Relaxed structures from a DFT study of interstitial H in amorphous In-Ga-Zn oxide (In:Ga:Zn = 1:2:1)

They can include metastable forms and reference structures, such as a clean host or a free molecule. Learned potentials proposed many of the starting structures, and made any amorphous part.

A periodic cell (Ga36HIn18O99Zn18, charge +1), relaxed in HSE06:
172
Lattice="12.9681 0 0 0 12.9681 0 0 0 12.9681" pbc="T T T"
In 8.55 12.831 0.013
O 0.074 1.419 0.139
Ga 5.83 10.693 0.077
Ga 1.193 6.328 0.232
O 2.667 7.564 0.215
Ga 11.41 8.428 0.154
O 2.282 12.618 0.277
O 12.719 5.014 0.446
O 11.667 10.29 0.419
O 5.198 5.195 0.498
Zn 2.634 3.564 0.612
O 6.864 9.259 0.687
O 9.695 8.293 0.834
Ga 8.625 9.87 0.792
O 12.945 7.722 0.902
In 11.157 1.422 1.002
O 3.391 1.855 1.095
O 7.275 11.746 1.11
O 4.766 11.861 1.08
O 7.666 3.635 1.156
Ga 9.166 6.54 1.197
Ga 1.544 1.075 1.306
O 2.26 5.256 1.328
Zn 3.805 6.451 1.357
O 1.785 10.157 1.368
O 9.159 1.148 1.569
Ga 6.538 5.007 1.738
O 7.454 6.57 1.785
Ga 12.935 4.156 2.042
Ga 0.793 8.876 2.109
Ga 11.278 10.99 2.138
O 1.14 2.714 2.221
O 11.347 3.142 2.187
Zn 6.369 8.152 2.242
O 9.467 10.646 2.327
Ga 6.083 12.542 2.322
O 11.668 12.752 2.339
O 6.341 1.418 2.36
Ga 7.95 2.239 2.365
O 10.356 5.885 2.384
In 2.972 11.573 2.351
Zn 4.454 1.883 2.717
O 4.606 7.524 2.741
O 1.366 12.87 2.761
O 12.286 9.697 3.024
O 1.722 7.877 3.323
O 4.35 0.003 3.365
O 6.21 4.654 3.491
O 8.766 3.026 3.832
Ga 10.611 3.07 3.843
O 3.657 3.243 3.802
O 0.45 4.77 3.759
Ga 3.45 8.416 3.842
O 7.314 8.767 3.837
Ga 12.835 0.067 3.865
O 3.581 10.265 3.883
O 6.772 11.806 3.887
Ga 10.595 6.181 4.112
In 1.685 3.064 4.233
In 8.378 10.576 4.155
Zn 0.699 6.626 4.313
O 11.434 1.543 4.569
Ga 4.827 4.279 4.678
O 11.834 7.389 4.712
Ga 11.682 9.315 4.722
O 11.002 4.502 4.941
O 1.007 1.223 4.985
O 12.046 11.77 4.975
In 7.701 4.298 5.117
O 9.908 9.471 5.139
In 5.208 12.352 5.109
O 9.089 6.461 5.164
Ga 7.586 7.617 5.182
H 11.865 1.792 5.403
O 5.999 3.163 5.598
O 3.335 8.264 5.707
O 6.769 6.104 5.876
Zn 3.08 10.192 5.865
O 4.076 5.292 6.027
Zn 10.524 12.609 5.957
O 1.704 11.505 6.09
Ga 2.025 0.358 6.203
O 8.771 11.487 6.216
O 1.543 3.656 6.28
In 12.626 4.543 6.321
O 0.82 6.399 6.301
O 12.667 9.433 6.281
O 3.807 0.354 6.488
O 9.426 1.154 6.645
O 4.931 10.766 6.624
O 6.202 0.412 6.704
Zn 2.749 6.709 6.663
O 7.605 8.724 6.676
Ga 0.024 11.187 6.792
O 8.83 4.103 6.914
Ga 9.175 9.706 6.919
Ga 5.472 5.821 7.157
In 12.349 7.619 7.216
O 11.85 2.729 7.257
In 9.379 6.202 7.253
In 5.505 2.404 7.412
Ga 9.983 2.684 7.369
Zn 5.841 9.197 7.392
O 11.617 12.129 7.527
In 8.032 0.019 7.676
O 11.419 5.662 7.665
O 10.239 8.133 7.662
Ga 4.965 12.263 7.785
O 1.213 0.681 7.853
Ga 2.43 3.922 7.862
O 5.218 7.4 8.012
O 5.988 4.437 8.188
O 3.687 2.664 8.391
O 2.696 5.674 8.41
Ga 0.059 1.973 8.523
O 9.158 10.319 8.708
O 0.935 10.958 8.664
O 7.008 1.95 8.838
O 6.509 12.115 8.945
Zn 10.57 11.729 8.999
O 1.102 3.4 9.085
O 3.734 11.924 9.113
Ga 1.955 12.431 9.096
O 9.727 3.051 9.208
In 7.709 3.955 9.165
O 12.723 8.226 9.187
O 8.921 5.751 9.278
Zn 10.706 4.774 9.354
O 9.204 0.007 9.55
O 5.907 9.489 9.461
Ga 5.408 7.751 9.824
In 10.332 8.644 9.759
Ga 0.273 9.89 9.973
O 12.194 1.481 10.116
Ga 2.946 5.96 10.214
In 7.722 10.362 10.259
O 11.403 10.405 10.289
O 3.654 7.651 10.435
Zn 4.75 10.876 10.357
O 1.955 0.66 10.472
In 6.561 0.673 10.468
In 3.277 2.43 10.454
Zn 12.726 6.81 10.551
In 10.12 1.534 10.652
O 11.931 4.985 10.714
O 8.514 8.48 10.664
O 4.05 4.595 10.804
O 6.303 6.621 10.926
Zn 0.614 4.051 10.96
Zn 8.292 6.627 11.092
O 7.123 4.048 11.229
O 4.77 1.239 11.277
O 1.391 6.026 11.252
O 1.476 9.601 11.319
Ga 0.396 0.748 11.438
O 11.32 7.777 11.443
O 6.46 11.575 11.463
O 12.935 11.928 11.551
Ga 5.601 5.074 11.652
O 8.002 1.474 11.764
O 1.915 3.041 11.856
Ga 3.013 8.722 11.862
Ga 11.163 11.357 11.931
O 4.364 9.957 12.01
O 9.183 10.856 12.221
O 10.559 0.141 12.281
O 10.15 2.98 12.272
Ga 8.333 3.345 12.438
Zn 11.022 4.788 12.47
O 9.21 5.611 12.544
Zn 1.268 11.056 12.707
Zn 3.99 0.404 12.809

A periodic cell (Ga36HIn18O99Zn18, charge +1), relaxed in r2SCAN:
172
Lattice="12.9681 0 0 0 12.9681 0 0 0 12.9681" pbc="T T T"
O 12.957 1.544 0.112
Ga 5.776 10.804 0.084
Ga 11.409 8.426 0.15
Ga 1.189 6.349 0.257
O 2.654 7.611 0.267
O 12.714 5.036 0.44
O 11.624 10.296 0.393
O 5.146 5.164 0.462
Zn 2.705 3.604 0.655
O 6.83 9.353 0.7
O 9.683 8.275 0.815
Ga 8.625 9.831 0.764
O 12.953 7.758 0.915
In 11.097 1.451 0.991
O 7.1 11.91 1.005
O 3.4 1.857 1.143
O 7.665 3.649 1.127
O 4.599 11.961 1.069
Ga 1.509 1.18 1.22
Ga 9.149 6.516 1.16
Zn 3.817 6.461 1.349
O 2.27 5.285 1.35
O 1.816 10.25 1.366
O 9.098 1.138 1.552
Ga 6.519 5.018 1.678
O 7.409 6.609 1.672
Ga 12.868 4.161 2.045
Ga 0.8 8.948 2.085
Ga 11.248 11.028 2.114
O 1.118 2.758 2.225
O 11.277 3.18 2.183
Zn 6.367 8.191 2.217
O 10.345 5.891 2.349
O 9.413 10.687 2.27
Ga 5.987 12.647 2.298
O 11.646 12.772 2.31
Ga 7.94 2.274 2.364
O 6.299 1.501 2.465
In 2.967 11.61 2.496
O 1.324 12.87 2.556
O 4.622 7.523 2.738
Zn 4.409 1.938 2.808
O 12.256 9.722 2.997
O 1.705 7.951 3.33
O 6.261 4.679 3.437
O 4.324 0.043 3.477
O 3.667 3.421 3.739
O 6.718 11.736 3.742
Ga 12.911 0.223 3.8
O 0.393 4.814 3.753
Ga 3.46 8.41 3.831
O 7.298 8.772 3.846
O 8.788 2.946 3.872
Ga 10.671 2.923 3.898
O 3.638 10.268 3.95
Ga 10.565 6.116 4.092
In 1.703 3.147 4.232
In 8.37 10.601 4.152
Zn 0.669 6.663 4.277
O 11.656 1.539 4.541
Ga 4.874 4.396 4.657
O 11.773 7.369 4.695
Ga 11.685 9.283 4.697
O 1.421 1.17 4.819
O 10.934 4.456 4.944
O 12.326 11.888 4.985
In 7.766 4.35 5.074
O 9.009 6.384 5.121
Ga 7.505 7.564 5.145
In 5.279 12.184 5.121
O 9.946 9.598 5.16
H 7.014 1.212 5.454
O 6.022 3.233 5.555
O 6.577 6.092 5.736
O 3.364 8.219 5.693
Zn 11.06 0.247 5.93
Zn 3.057 10.093 5.92
O 6.576 0.681 6.136
O 4 5.242 6.078
Ga 2.186 0.391 6.229
O 12.767 9.434 6.193
O 1.484 3.641 6.292
In 12.567 4.524 6.293
O 0.804 6.398 6.253
O 8.282 11.265 6.259
O 1.885 11.521 6.269
O 4.031 0.369 6.635
O 9.476 1.194 6.616
Zn 2.706 6.706 6.641
O 4.957 10.693 6.647
Ga 0.052 11.221 6.703
O 7.696 8.452 6.776
Ga 9.126 9.698 6.925
O 8.794 4.153 6.954
Ga 5.419 5.854 7.16
In 12.382 7.646 7.206
In 9.349 6.302 7.259
In 5.491 2.447 7.355
Ga 9.972 2.735 7.4
O 11.836 2.827 7.432
Zn 5.977 9.18 7.42
O 11.548 12.091 7.441
O 11.396 5.709 7.644
O 10.294 8.199 7.633
In 8.067 12.933 7.578
O 1.16 0.685 7.758
Ga 2.435 3.99 7.818
Ga 4.696 12.088 7.879
O 5.207 7.439 8.023
O 5.951 4.487 8.199
O 3.673 2.695 8.298
O 2.644 5.746 8.401
Ga 0.118 2.014 8.6
O 0.785 10.944 8.636
O 7.022 1.982 8.713
O 9.106 10.294 8.733
O 6.304 12.36 8.693
Zn 10.537 11.705 8.939
In 7.708 3.994 9.117
Ga 1.798 12.401 9.057
O 9.693 3.076 9.243
O 1.214 3.417 9.158
O 12.721 8.21 9.207
O 3.517 11.676 9.177
Zn 10.743 4.772 9.313
O 8.951 5.797 9.287
O 5.95 9.526 9.474
O 9.145 12.953 9.502
Ga 5.403 7.782 9.836
In 10.337 8.592 9.755
Ga 0.233 9.889 10.002
O 12.225 1.472 10.155
Ga 2.918 6.002 10.204
O 1.894 0.766 10.278
O 11.349 10.393 10.282
In 6.541 0.739 10.375
In 3.228 2.49 10.374
O 3.643 7.693 10.449
In 7.78 10.317 10.384
Zn 4.72 10.845 10.402
Zn 12.731 6.776 10.546
In 10.147 1.52 10.621
O 4.025 4.62 10.747
O 11.955 4.947 10.7
O 8.542 8.425 10.727
O 6.288 6.645 10.939
Zn 0.622 4.023 11.061
Zn 8.278 6.573 11.086
O 4.736 1.282 11.202
O 7.109 4.071 11.193
O 1.396 6.037 11.285
O 1.456 9.62 11.343
O 6.393 11.626 11.351
Ga 0.524 0.729 11.517
O 11.327 7.731 11.456
O 12.931 11.919 11.496
Ga 5.574 5.074 11.612
O 8.001 1.516 11.685
O 1.955 3.023 11.922
Ga 2.992 8.742 11.888
Ga 11.169 11.374 11.899
O 4.354 9.967 12.065
O 9.099 10.849 12.194
O 10.52 0.119 12.258
O 10.162 2.963 12.281
Ga 8.351 3.391 12.401
Zn 11.035 4.762 12.454
O 9.199 5.55 12.52
Zn 3.931 0.487 12.748
Zn 1.287 11.117 12.704
O 2.08 12.897 12.84
In 8.508 12.866 12.927

A periodic cell (Ga36HIn18O99Zn18, charge +1), relaxed in HSE06:
172
Lattice="12.9681 0 0 0 12.9681 0 0 0 12.9681" pbc="T T T"
O 12.952 1.533 0.118
Ga 11.407 8.434 0.146
Ga 5.777 10.799 0.077
O 2.651 7.614 0.243
Ga 1.189 6.351 0.252
O 12.712 5.039 0.444
O 11.606 10.3 0.396
O 5.183 5.196 0.458
Zn 2.68 3.592 0.648
O 6.833 9.363 0.715
O 9.689 8.285 0.824
Ga 8.628 9.834 0.771
O 12.952 7.766 0.901
In 11.101 1.436 0.997
O 7.087 11.922 0.992
O 3.397 1.852 1.145
O 7.651 3.629 1.124
O 4.598 11.944 1.073
Ga 1.506 1.169 1.227
Ga 9.157 6.528 1.177
O 2.282 5.289 1.325
Zn 3.823 6.472 1.324
O 1.788 10.258 1.376
O 9.099 1.148 1.538
Ga 6.536 5.017 1.688
O 7.427 6.602 1.715
Ga 12.873 4.155 2.037
Ga 0.785 8.947 2.088
Ga 11.238 11.022 2.118
O 1.131 2.761 2.215
O 11.29 3.164 2.18
Zn 6.369 8.188 2.232
O 9.404 10.693 2.282
Ga 5.988 12.629 2.304
O 11.656 12.761 2.296
Ga 7.941 2.268 2.373
O 10.341 5.896 2.369
O 6.311 1.479 2.49
In 2.962 11.598 2.492
O 1.341 12.878 2.577
O 4.61 7.532 2.728
Zn 4.408 1.917 2.803
O 12.238 9.713 3
O 1.689 7.939 3.319
O 6.259 4.652 3.441
O 4.328 0.019 3.474
O 0.413 4.806 3.735
Ga 12.902 0.217 3.801
O 3.668 3.376 3.778
Ga 3.439 8.397 3.823
O 6.718 11.729 3.756
Ga 10.676 2.928 3.894
O 8.794 2.968 3.865
O 7.317 8.766 3.852
O 3.601 10.25 3.927
Ga 10.574 6.111 4.105
In 1.698 3.145 4.23
In 8.364 10.594 4.161
Zn 0.66 6.653 4.282
O 11.626 1.519 4.522
Ga 4.876 4.373 4.658
O 11.772 7.37 4.697
Ga 11.671 9.275 4.7
O 1.388 1.186 4.833
O 10.97 4.452 4.942
O 12.316 11.881 4.975
In 7.766 4.348 5.082
O 9.035 6.386 5.149
In 5.298 12.229 5.128
Ga 7.54 7.569 5.153
O 9.937 9.596 5.166
H 6.98 1.262 5.492
O 6.032 3.241 5.585
O 6.613 6.094 5.731
O 3.338 8.218 5.681
Zn 11.039 0.235 5.918
Zn 3.066 10.107 5.892
O 4.028 5.261 6.059
Ga 2.17 0.385 6.22
O 6.569 0.699 6.158
O 12.737 9.434 6.201
O 1.489 3.665 6.288
In 12.571 4.523 6.316
O 0.791 6.401 6.264
O 8.313 11.286 6.26
O 1.869 11.521 6.262
O 4.011 0.366 6.617
O 9.466 1.194 6.623
Zn 2.704 6.695 6.638
O 4.959 10.721 6.628
Ga 0.044 11.22 6.692
O 7.681 8.487 6.763
O 8.811 4.149 6.943
Ga 9.12 9.702 6.929
Ga 5.44 5.865 7.138
In 12.378 7.651 7.21
In 9.378 6.278 7.268
In 5.5 2.501 7.394
Ga 9.97 2.727 7.402
O 11.833 2.826 7.439
Zn 5.963 9.192 7.41
O 11.562 12.104 7.436
O 10.285 8.186 7.647
In 8.067 12.934 7.577
O 11.409 5.707 7.654
O 1.174 0.693 7.763
Ga 2.418 3.979 7.832
Ga 4.691 12.108 7.865
O 5.208 7.441 8.006
O 5.981 4.516 8.198
O 3.679 2.71 8.318
O 2.65 5.728 8.405
Ga 0.109 1.999 8.602
O 0.788 10.952 8.64
O 7.001 2.006 8.746
O 9.108 10.301 8.736
O 6.297 12.384 8.681
Zn 10.544 11.713 8.93
In 7.716 3.999 9.135
Ga 1.805 12.402 9.052
O 9.688 3.067 9.24
O 1.196 3.407 9.153
O 12.726 8.216 9.198
O 3.526 11.687 9.167
Zn 10.744 4.757 9.32
O 8.952 5.782 9.279
O 9.16 0.006 9.48
O 5.96 9.515 9.467
Ga 5.408 7.772 9.816
In 10.346 8.615 9.752
Ga 0.236 9.89 9.993
O 12.219 1.462 10.156
Ga 2.927 5.993 10.205
O 1.888 0.761 10.28
O 11.355 10.406 10.278
In 6.525 0.73 10.373
In 3.228 2.475 10.383
O 3.655 7.681 10.442
In 7.783 10.3 10.386
Zn 4.731 10.834 10.384
Zn 12.728 6.783 10.548
In 10.149 1.516 10.617
O 11.947 4.957 10.708
O 8.56 8.43 10.716
O 4.034 4.619 10.759
O 6.299 6.639 10.913
Zn 0.624 4.035 11.047
Zn 8.293 6.578 11.087
O 4.728 1.268 11.199
O 7.119 4.072 11.201
O 1.398 6.039 11.275
O 1.47 9.629 11.323
O 6.403 11.608 11.337
O 11.34 7.771 11.442
Ga 0.523 0.724 11.523
O 12.925 11.921 11.507
Ga 5.586 5.082 11.61
O 7.974 1.485 11.692
O 1.953 3.021 11.906
Ga 2.997 8.74 11.868
Ga 11.17 11.377 11.901
O 4.357 9.966 12.053
O 9.092 10.851 12.201
O 10.509 0.118 12.254
O 10.132 2.957 12.261
Ga 8.318 3.326 12.402
Zn 11.018 4.756 12.458
O 9.215 5.591 12.537
Zn 1.29 11.112 12.698
Zn 3.927 0.482 12.761
O 2.073 12.898 12.843
In 8.512 12.858 12.934

A periodic cell (Ga36HIn18O99Zn18, charge +1), relaxed in r2SCAN:
172
Lattice="12.9681 0 0 0 12.9681 0 0 0 12.9681" pbc="T T T"
In 8.514 12.826 0.008
O 0.044 1.437 0.148
Ga 11.4 8.388 0.119
Ga 5.803 10.712 0.093
O 2.233 12.636 0.249
Ga 1.197 6.32 0.255
O 2.654 7.591 0.262
O 12.734 4.972 0.441
O 11.661 10.244 0.362
O 5.183 5.191 0.518
O 6.838 9.241 0.639
Zn 2.632 3.567 0.693
Ga 8.606 9.832 0.745
O 9.673 8.256 0.779
O 12.934 7.694 0.886
In 11.127 1.394 1.029
O 3.379 1.84 1.12
O 7.24 11.731 1.122
O 4.722 11.881 1.093
O 7.67 3.652 1.184
Ga 9.168 6.503 1.177
Ga 1.514 1.093 1.31
O 2.269 5.276 1.369
Zn 3.812 6.456 1.371
O 1.748 10.178 1.375
O 9.126 1.102 1.596
Ga 6.53 5.015 1.759
O 7.462 6.576 1.773
Ga 12.86 4.135 2.074
Ga 0.794 8.85 2.088
Ga 11.276 10.931 2.092
O 1.137 2.746 2.222
O 11.31 3.107 2.237
Zn 6.366 8.156 2.208
O 6.31 1.437 2.338
O 10.429 5.863 2.3
O 9.455 10.607 2.273
Ga 6.051 12.56 2.323
O 11.698 12.667 2.251
Ga 7.94 2.231 2.374
In 2.928 11.605 2.375
Zn 4.444 1.907 2.731
O 4.617 7.529 2.744
O 1.331 12.917 2.778
O 12.244 9.612 2.989
O 1.728 7.88 3.329
O 4.319 0.035 3.388
O 6.223 4.75 3.535
O 3.661 3.302 3.776
O 0.406 4.761 3.799
Ga 3.461 8.431 3.836
O 7.281 8.776 3.81
Ga 12.757 0.154 3.861
Ga 10.608 2.84 3.923
O 8.744 2.979 3.857
O 3.596 10.284 3.889
O 6.763 11.833 3.888
Ga 10.596 6.028 4.062
In 8.373 10.593 4.109
In 1.69 3.062 4.246
Zn 0.728 6.613 4.31
O 11.296 1.272 4.477
Ga 4.837 4.3 4.693
O 11.812 7.265 4.696
Ga 11.61 9.15 4.65
O 10.95 4.374 4.946
O 1.015 1.243 5.003
O 12.098 11.745 4.984
In 7.738 4.315 5.118
O 9.07 6.399 5.068
Ga 7.599 7.626 5.149
O 9.855 9.395 5.075
In 5.184 12.358 5.119
O 6.014 3.172 5.59
O 3.364 8.275 5.708
Zn 10.544 12.857 5.722
Zn 3.131 10.194 5.883
O 6.857 6.136 6.01
O 4.093 5.311 6.054
O 1.773 11.52 6.097
Ga 2.019 0.402 6.234
O 12.613 9.37 6.209
O 8.904 11.543 6.164
O 1.561 3.643 6.316
In 12.617 4.514 6.265
O 0.848 6.384 6.29
O 3.804 0.395 6.546
O 7.601 8.772 6.633
O 4.945 10.772 6.645
Ga 0.05 11.114 6.555
O 6.222 0.397 6.696
O 9.463 1.213 6.708
Zn 2.763 6.738 6.667
Ga 9.185 9.733 6.866
O 8.809 4.115 6.965
Ga 5.48 5.84 7.204
In 9.312 6.227 7.223
In 12.343 7.569 7.21
In 5.511 2.396 7.402
Ga 10.022 2.743 7.423
O 11.878 2.854 7.432
Zn 5.856 9.201 7.408
O 11.707 12.175 7.539
O 11.383 5.669 7.622
O 10.222 8.15 7.613
In 8.066 0.034 7.671
Ga 4.988 12.27 7.812
O 1.07 0.658 7.868
Ga 2.49 3.973 7.857
H 12.347 12.843 7.853
O 5.213 7.429 8.043
O 5.954 4.439 8.234
O 3.696 2.662 8.377
O 2.717 5.729 8.411
Ga 0.13 2.113 8.627
O 0.918 10.943 8.625
O 9.151 10.338 8.663
O 7.027 1.946 8.829
Zn 10.539 11.696 9.009
O 6.548 12.118 8.955
O 3.727 11.93 9.119
Ga 1.932 12.412 9.097
O 1.258 3.439 9.206
In 7.71 3.971 9.17
O 12.718 8.205 9.177
O 9.717 3.092 9.268
Zn 10.72 4.815 9.338
O 8.931 5.798 9.291
O 9.249 0.013 9.543
O 5.886 9.523 9.481
In 10.303 8.607 9.728
Ga 5.402 7.781 9.86
Ga 0.272 9.878 9.947
O 12.207 1.499 10.143
Ga 2.938 5.981 10.225
In 7.711 10.405 10.259
O 11.389 10.384 10.254
Zn 4.716 10.899 10.389
O 1.945 0.668 10.452
In 6.544 0.712 10.484
In 3.244 2.472 10.453
Zn 12.732 6.794 10.542
O 3.641 7.674 10.461
O 8.476 8.487 10.636
In 10.12 1.556 10.684
O 11.951 4.96 10.71
O 4.028 4.607 10.817
O 6.291 6.634 10.954
Zn 0.619 4.058 11.105
Zn 8.279 6.633 11.086
O 7.101 4.045 11.239
O 4.742 1.266 11.287
O 1.391 6.037 11.279
O 1.438 9.589 11.33
O 11.281 7.713 11.415
Ga 0.408 0.749 11.465
O 6.418 11.616 11.48
O 12.92 11.926 11.516
Ga 5.586 5.074 11.666
O 8.019 1.501 11.76
O 1.917 3.013 11.94
Ga 2.988 8.734 11.888
Ga 11.147 11.351 11.904
O 4.331 9.978 12.032
O 9.146 10.842 12.175
O 10.539 0.121 12.283
O 10.169 2.976 12.333
Ga 8.359 3.428 12.457
Zn 11.035 4.775 12.47
O 9.181 5.551 12.516
Zn 1.225 11.057 12.71
Zn 3.954 0.412 12.798

A periodic cell (Ga36HIn18O99Zn18, charge +1), relaxed in HSE06:
172
Lattice="12.9681 0 0 0 12.9681 0 0 0 12.9681" pbc="T T T"
In 8.529 12.824 0.013
O 0.047 1.435 0.149
Ga 11.395 8.402 0.127
Ga 5.806 10.714 0.091
O 2.65 7.591 0.248
Ga 1.192 6.323 0.26
O 2.237 12.643 0.251
O 11.648 10.256 0.377
O 12.722 4.983 0.454
O 5.199 5.205 0.5
Zn 2.625 3.564 0.681
O 6.842 9.261 0.669
O 9.678 8.275 0.804
Ga 8.609 9.845 0.759
O 12.93 7.705 0.885
In 11.135 1.387 1.031
O 3.383 1.844 1.129
O 7.235 11.754 1.109
O 4.725 11.874 1.097
O 7.653 3.631 1.164
Ga 9.158 6.523 1.188
Ga 1.519 1.09 1.312
O 2.272 5.276 1.353
Zn 3.814 6.461 1.351
O 1.731 10.189 1.394
O 9.128 1.13 1.572
Ga 6.532 5.006 1.747
O 7.455 6.567 1.796
Ga 12.87 4.126 2.069
Ga 0.779 8.858 2.095
Ga 11.267 10.938 2.107
O 1.142 2.74 2.225
O 11.319 3.099 2.229
Zn 6.363 8.154 2.23
O 10.381 5.862 2.334
O 9.445 10.625 2.293
Ga 6.053 12.551 2.329
O 11.693 12.673 2.252
O 6.321 1.424 2.375
Ga 7.938 2.236 2.381
In 2.927 11.601 2.38
Zn 4.443 1.893 2.743
O 4.604 7.528 2.739
O 1.333 12.914 2.774
O 12.225 9.612 2.998
O 1.707 7.874 3.323
O 4.329 0.012 3.395
O 6.208 4.667 3.503
O 3.654 3.264 3.822
O 0.417 4.748 3.789
Ga 3.439 8.418 3.827
O 7.296 8.774 3.826
Ga 12.759 0.168 3.855
Ga 10.614 2.853 3.914
O 8.75 2.998 3.853
O 3.565 10.264 3.87
O 6.765 11.826 3.895
Ga 10.574 6.02 4.085
In 8.367 10.586 4.122
In 1.683 3.062 4.252
Zn 0.707 6.601 4.303
O 11.303 1.29 4.471
Ga 11.587 9.119 4.646
Ga 4.836 4.287 4.697
O 11.797 7.254 4.688
O 10.97 4.374 4.95
O 1.032 1.238 4.998
O 12.088 11.764 4.966
In 7.723 4.307 5.122
O 9.074 6.403 5.131
O 9.848 9.405 5.091
In 5.215 12.399 5.128
Ga 7.597 7.618 5.16
O 6.014 3.176 5.611
O 3.35 8.267 5.696
Zn 10.546 12.875 5.718
O 6.765 6.124 5.882
Zn 3.147 10.199 5.859
O 4.073 5.278 6.065
O 1.76 11.506 6.098
Ga 2.016 0.382 6.23
O 12.593 9.363 6.196
O 8.887 11.537 6.177
O 1.541 3.652 6.319
In 12.614 4.52 6.283
O 0.831 6.393 6.29
O 3.797 0.365 6.543
Ga 0.033 11.108 6.504
O 4.959 10.785 6.629
O 6.215 0.423 6.717
O 9.452 1.215 6.708
Zn 2.754 6.73 6.661
O 7.609 8.742 6.653
Ga 9.178 9.726 6.878
O 8.821 4.129 6.951
Ga 5.481 5.839 7.17
In 9.373 6.221 7.246
In 12.364 7.586 7.234
In 5.529 2.428 7.429
Ga 10.014 2.744 7.416
O 11.869 2.862 7.445
Zn 5.855 9.201 7.397
O 11.732 12.163 7.528
O 11.413 5.679 7.642
O 10.242 8.155 7.641
In 8.064 0.034 7.667
Ga 4.981 12.272 7.806
H 12.387 12.811 7.843
O 1.073 0.654 7.864
Ga 2.487 3.973 7.852
O 5.222 7.418 8.023
O 5.997 4.463 8.212
O 3.709 2.68 8.38
O 2.702 5.724 8.415
Ga 0.13 2.105 8.622
O 9.151 10.342 8.669
O 0.933 10.949 8.65
O 7.016 1.962 8.853
O 6.551 12.126 8.947
Zn 10.548 11.701 8.994
O 3.736 11.934 9.121
Ga 1.94 12.412 9.099
O 1.256 3.428 9.196
In 7.72 3.98 9.181
O 12.742 8.215 9.184
O 9.709 3.086 9.259
Zn 10.728 4.794 9.35
O 8.942 5.789 9.283
O 9.27 0.035 9.515
O 5.891 9.507 9.468
In 10.314 8.636 9.739
Ga 5.403 7.766 9.837
Ga 0.282 9.886 9.958
O 12.212 1.5 10.143
Ga 2.938 5.977 10.224
In 7.704 10.389 10.248
O 11.396 10.403 10.257
O 1.939 0.676 10.444
In 3.246 2.466 10.446
Zn 4.723 10.879 10.379
In 6.528 0.697 10.475
O 3.651 7.665 10.457
Zn 12.729 6.803 10.556
O 8.493 8.501 10.633
In 10.131 1.553 10.67
O 11.948 4.971 10.723
O 4.039 4.61 10.805
O 6.301 6.628 10.928
Zn 0.627 4.069 11.087
Zn 8.291 6.643 11.089
O 7.11 4.048 11.238
O 4.738 1.258 11.275
O 1.394 6.039 11.28
O 1.452 9.596 11.333
O 11.296 7.761 11.412
Ga 0.41 0.747 11.466
O 6.427 11.593 11.464
O 12.919 11.931 11.534
Ga 5.595 5.08 11.653
O 7.993 1.468 11.758
O 1.928 3.02 11.921
Ga 2.996 8.729 11.879
Ga 11.151 11.357 11.915
O 4.338 9.97 12.029
O 9.154 10.854 12.195
O 10.537 0.131 12.277
O 10.134 2.978 12.296
Ga 8.317 3.337 12.445
Zn 11.011 4.777 12.477
O 9.201 5.612 12.529
Zn 1.238 11.059 12.715
Zn 3.96 0.422 12.813
